Relaxed structures: MgS/Zn0.5625Cd0.4375S on ZnSe(001)

Each layer is strained to the substrate's lattice, and an alloy is one quasirandom cell.

A superlattice of the two layers (Cd11Mg24S48Zn13), relaxed in r2SCAN:
96
Lattice="7.9861 0 0 0 7.9861 0 0 0 33.3892" pbc="T T T"
Mg 0.02 0.02 0.803
Mg 3.97 0.025 0.754
Mg 0.021 3.968 0.772
Mg 3.971 3.972 0.751
S 5.983 3.97 2.139
S 2.009 0.008 2.202
S 5.975 0.023 2.154
S 2.003 3.986 2.187
Mg 5.986 5.987 3.533
Mg 2.002 2 3.595
Mg 5.986 2 3.577
Mg 2.001 5.988 3.578
S 4 2.001 4.986
S 7.982 2 4.979
S 4.007 5.99 4.965
S 7.975 5.99 4.958
Mg 3.999 4.001 6.374
Mg 7.985 4.001 6.372
Mg 3.999 7.983 6.372
Mg 7.985 7.983 6.371
S 1.999 0.002 7.773
S 5.991 0.002 7.778
S 2 3.998 7.771
S 5.991 3.997 7.776
Mg 2.005 2.002 9.175
Mg 5.988 2.002 9.175
Mg 2.005 5.991 9.174
Mg 5.987 5.991 9.174
S 0.001 2.009 10.57
S 3.998 2.002 10.59
S 0.002 5.983 10.562
S 3.997 5.991 10.584
Mg 7.984 7.985 11.944
Mg 4.002 4 11.995
Mg 7.984 4.001 11.98
Mg 4.002 7.985 11.989
S 1.993 4.002 13.384
S 6 4.01 13.406
S 1.976 7.982 13.351
S 6.018 7.975 13.374
Mg 1.971 1.985 14.749
Mg 6.021 1.986 14.767
Mg 1.973 6.006 14.775
Mg 6.025 6.006 14.821
S 3.989 1.899 16.083
S 3.976 6.092 16.136
S 0.011 2.016 16.2
S 0.032 5.972 16.254
Zn 0.023 0.023 17.47
Zn 3.971 0.025 17.461
Zn 0.026 3.968 17.535
Cd 3.964 3.975 17.526
S 5.986 0.006 18.677
S 2 0.095 18.769
S 6.102 3.996 18.873
S 1.884 3.877 18.969
Zn 1.973 1.912 20.256
Cd 5.996 1.93 20.314
Cd 1.98 6.048 20.285
Cd 6.002 6.066 20.306
S 0.131 1.853 21.694
S 3.85 1.869 21.67
S 3.985 6.1 21.825
S 0.004 6.098 21.851
Zn 3.945 0.037 23.149
Cd 0.05 3.928 23.143
Cd 3.94 3.937 23.141
Zn 0.034 0.031 23.152
S 5.993 0.129 24.361
S 1.977 0.005 24.496
S 5.988 3.869 24.605
S 1.995 3.996 24.745
Zn 1.973 1.929 25.873
Zn 6.013 1.922 25.866
Zn 1.971 6.067 25.881
Cd 6.017 6.066 25.866
S 3.992 1.848 27.078
S 0.002 1.96 27.176
S 3.872 6.126 27.213
S 0.123 6.01 27.309
Zn 0.036 0.036 28.539
Zn 3.951 0.042 28.542
Zn 0.04 3.945 28.487
Cd 3.943 3.943 28.481
S 5.987 0.011 29.726
S 6.101 3.988 29.786
S 1.993 0.137 29.87
S 1.876 3.859 29.935
Zn 1.967 1.979 31.328
Cd 6.006 1.981 31.31
Cd 1.973 6.009 31.269
Cd 6.011 6.012 31.28
S 3.879 2.001 32.698
S 0.105 1.98 32.751
S 0 5.998 32.845
S 3.992 5.989 32.794
